Relaxed structures: Pca21 ZrO2(210) on I-42d CuGaS2(101)

1 cell of ZrO2(210) on 2 of CuGaS2(101), with [001] along [010]; the film is strained by +4.3% and +2.7% in the plane and −2.0% along its normal. The learned potential PET-MAD placed the film on the substrate, for up to three pairs of terminations. DFT then relaxed up to 6 Å on each side of the interface, with the rest of the substrate held and the rest of the film rigid, and the same atoms of each slab alone.

The strained slab of Pca21 ZrO2(210) alone (64 O and 32 Zr atoms), relaxed in r2SCAN+rVV10:
96
Lattice="5.3055 0 0 0 11.7306 0 0 0 30.72" pbc="T T F"
O 2.014 2.201 6.511
O 1.772 8.16 6.519
Zr 0.943 3.742 7.153
O 2.167 5.382 7.229
Zr 2.909 9.562 7.325
O 4.951 5.505 7.437
O 1.748 11.204 7.426
O 4.318 11.309 7.516
Zr 3.164 1.248 7.85
O 4.46 2.952 7.809
Zr 0.901 7.075 7.959
O 4.423 8.408 8.112
Zr 3.53 4.946 8.779
O 1.816 3.487 8.929
O 1.822 9.034 8.978
Zr 0.522 11.021 9.052
O 1.922 0.923 9.482
O 2.214 6.466 9.592
O 4.629 0.964 9.742
O 4.85 6.553 9.814
Zr 3.541 8.204 10.137
O 4.124 10.187 10.108
Zr 0.693 2.545 10.438
O 4.28 3.815 10.396
O 1.484 10.764 11.106
Zr 3.298 0.197 11.189
O 1.563 4.342 11.444
Zr 0.827 6.239 11.449
O 2.108 8.006 11.72
O 2.106 1.857 11.902
O 4.757 8.136 11.949
O 4.753 1.973 12.104
Zr 3.447 3.709 12.388
O 4.215 5.634 12.402
Zr 0.777 9.697 12.679
O 4.23 10.916 12.693
O 1.579 6.193 13.445
Zr 3.429 7.407 13.46
O 1.558 11.472 13.736
Zr 0.794 1.665 13.752
O 2.1 3.408 14.037
O 4.757 3.521 14.241
O 2.106 8.972 14.194
O 4.753 9.088 14.395
O 4.215 1.019 14.694
Zr 3.447 10.825 14.679
Zr 0.777 5.082 14.971
O 4.23 6.301 14.984
O 1.579 1.578 15.737
Zr 3.429 2.792 15.751
O 1.558 6.856 16.027
Zr 0.794 8.781 16.044
O 2.1 10.524 16.328
O 2.106 4.357 16.485
O 4.757 10.636 16.532
O 4.753 4.473 16.687
Zr 3.447 6.21 16.971
O 4.215 8.134 16.985
Zr 0.777 0.467 17.262
O 4.23 1.686 17.276
O 1.579 8.694 18.028
Zr 3.429 9.908 18.043
O 1.558 2.241 18.319
Zr 0.794 4.166 18.335
O 2.1 5.909 18.619
O 4.757 6.021 18.823
O 2.106 11.473 18.777
O 4.753 11.589 18.978
Zr 3.475 1.632 19.263
O 4.214 3.532 19.272
Zr 0.654 7.677 19.529
O 4.145 8.832 19.616
O 1.623 4.06 20.33
Zr 3.349 5.333 20.275
O 1.484 9.418 20.607
Zr 0.884 11.397 20.58
O 2.187 1.32 20.902
O 1.984 6.911 20.982
O 4.851 1.402 21.124
O 4.578 6.946 21.248
Zr 3.175 8.582 21.667
O 4.469 10.564 21.737
O 4.457 4.381 21.785
Zr 0.868 2.928 21.938
O 1.757 11.204 22.61
Zr 3.547 0.803 22.757
O 1.781 4.921 22.928
Zr 0.507 6.633 22.881
O 1.659 8.298 23.215
O 2.286 2.367 23.281
O 4.4 8.4 23.304
Zr 0.249 10.047 23.399
O 4.801 2.486 23.489
Zr 3.581 4.134 23.555
O 4.642 5.673 24.216
O 4.404 11.434 24.209

The interface (20 Cu, 20 Ga, 64 O, 40 S and 32 Zr atoms), relaxed in r2SCAN+rVV10:
176
Lattice="5.3055 0 0 0 11.7306 0 0 0 56" pbc="T T F"
S 3.98 5.031 7.091
S 1.327 10.896 7.091
S 1.266 2.735 8.079
S 3.919 8.601 8.079
Ga 2.272 0.771 8.217
Ga 4.925 6.636 8.217
Ga 2.645 4.394 8.771
Ga 5.298 10.259 8.771
S 4.054 0.371 9.5
S 1.401 6.236 9.5
Cu 0.099 2.175 9.96
Cu 2.752 8.04 9.96
S 3.967 3.873 10.601
S 1.314 9.738 10.601
Cu 5.272 5.646 11.182
Cu 2.62 11.511 11.182
S 1.327 1.569 11.794
S 3.98 7.435 11.794
Ga 2.653 3.332 12.383
Ga 0 9.197 12.383
S 1.324 5.098 12.975
S 3.977 10.964 12.975
Ga 0 0.999 13.566
Ga 2.653 6.865 13.566
S 3.979 2.767 14.16
S 1.326 8.632 14.16
Cu 0 4.532 14.749
Cu 2.653 10.397 14.749
S 1.329 0.433 15.341
S 3.982 6.298 15.341
Cu 2.653 2.199 15.932
Cu 0 8.065 15.932
S 1.326 3.964 16.521
S 3.979 9.83 16.521
Ga 2.653 5.732 17.115
Ga 0 11.597 17.115
S 3.977 1.633 17.707
S 1.324 7.498 17.707
Ga 0 3.399 18.298
Ga 2.653 9.264 18.298
S 3.979 5.166 18.892
S 1.326 11.032 18.892
Cu 2.653 1.066 19.481
Cu 0 6.931 19.481
S 1.329 2.832 20.073
S 3.982 8.698 20.073
Cu 2.653 4.599 20.664
Cu 0 10.464 20.664
S 3.979 0.499 21.253
S 1.326 6.364 21.253
Ga 0 2.266 21.847
Ga 2.653 8.131 21.847
S 3.977 4.032 22.439
S 1.324 9.898 22.439
Ga 0 5.798 23.03
Ga 2.653 11.664 23.03
S 1.326 1.701 23.624
S 3.979 7.566 23.624
Cu 2.653 3.466 24.213
Cu 0 9.331 24.213
S 1.334 5.242 24.817
S 3.999 11.093 24.791
Cu 0.014 1.122 25.401
Cu 2.694 6.98 25.445
S 4.031 2.922 25.931
S 1.313 8.748 25.958
Ga 2.657 10.497 26.545
Ga 0.032 4.668 26.616
S 1.444 0.605 27.104
S 3.943 6.369 27.285
Ga 2.766 2.384 27.736
Ga 5.235 8.192 27.713
S 1.395 4.097 28.384
S 3.936 9.969 28.368
Cu 5.154 0.063 28.479
Cu 2.517 5.952 29.032
S 4.115 1.775 29.438
S 1.298 7.831 29.421
Cu 2.25 9.797 29.891
Cu 0.641 2.9 30.107
O 2.374 5.541 31.188
O 1.958 11.217 31.177
Zr 3.063 1.125 31.728
O 1.645 2.672 31.769
Zr 1.081 7.024 31.883
O 2.251 8.63 32.198
O 4.236 2.866 32.327
O 4.966 8.677 32.295
O 4.783 0.292 32.507
Zr 0.752 10.365 32.612
Zr 3.205 4.588 32.717
O 4.977 5.793 32.766
Zr 0.5 2.337 33.534
O 2.136 0.875 33.592
O 2.236 6.45 33.652
Zr 3.427 8.402 33.831
O 1.859 3.857 34.239
O 2.024 10.061 34.23
O 4.635 10.106 34.476
O 4.535 4.031 34.569
Zr 0.536 5.662 34.836
O 5.169 7.588 34.843
O 5.001 1.235 35.106
Zr 3.272 11.713 35.115
O 2.497 8.161 35.834
Zr 0.679 9.379 35.92
O 2.426 1.767 36.132
Zr 3.223 3.66 36.162
O 1.926 5.402 36.42
O 1.915 11.001 36.621
O 4.57 5.55 36.667
O 4.574 11.117 36.822
Zr 0.574 1.123 37.106
O 5.112 3.047 37.121
Zr 3.244 7.111 37.398
O 5.096 8.33 37.411
O 2.442 3.607 38.164
Zr 0.592 4.821 38.178
O 2.463 8.885 38.454
Zr 3.227 10.81 38.471
O 1.921 0.822 38.755
O 1.915 6.386 38.912
O 4.57 0.934 38.959
O 4.574 6.502 39.114
Zr 0.574 8.239 39.398
O 5.112 10.163 39.412
Zr 3.244 2.496 39.689
O 5.096 3.715 39.703
Zr 0.592 0.206 40.47
O 2.442 10.722 40.455
O 2.463 4.27 40.745
Zr 3.227 6.195 40.762
O 1.921 7.938 41.047
O 1.915 1.771 41.204
O 4.57 8.05 41.25
O 4.574 1.887 41.405
Zr 0.574 3.624 41.689
O 5.112 5.548 41.704
Zr 3.244 9.611 41.98
O 5.096 10.831 41.994
O 2.442 6.107 42.746
Zr 0.592 7.322 42.761
O 2.463 11.386 43.037
Zr 3.227 1.58 43.053
O 1.921 3.322 43.338
O 4.57 3.435 43.542
O 1.915 8.887 43.495
O 4.574 9.003 43.696
O 5.113 0.946 43.99
Zr 0.546 10.776 43.982
Zr 3.367 5.09 44.248
O 5.182 6.246 44.334
O 2.398 1.474 45.048
Zr 0.672 2.747 44.993
O 2.538 6.832 45.325
Zr 3.137 8.811 45.298
O 1.834 10.464 45.62
O 2.037 4.325 45.7
O 4.475 10.547 45.842
O 4.748 4.359 45.966
Zr 0.846 5.996 46.385
O 4.87 1.795 46.503
O 4.857 7.977 46.455
Zr 3.153 0.342 46.657
O 2.264 8.618 47.329
Zr 0.474 9.947 47.476
O 2.24 2.335 47.646
Zr 3.514 4.047 47.599
O 2.362 5.712 47.933
O 4.927 5.814 48.022
O 1.735 11.511 47.999
Zr 3.772 7.461 48.118
O 4.525 11.63 48.208
Zr 0.44 1.548 48.273
O 4.685 3.087 48.934
O 4.922 8.848 48.927
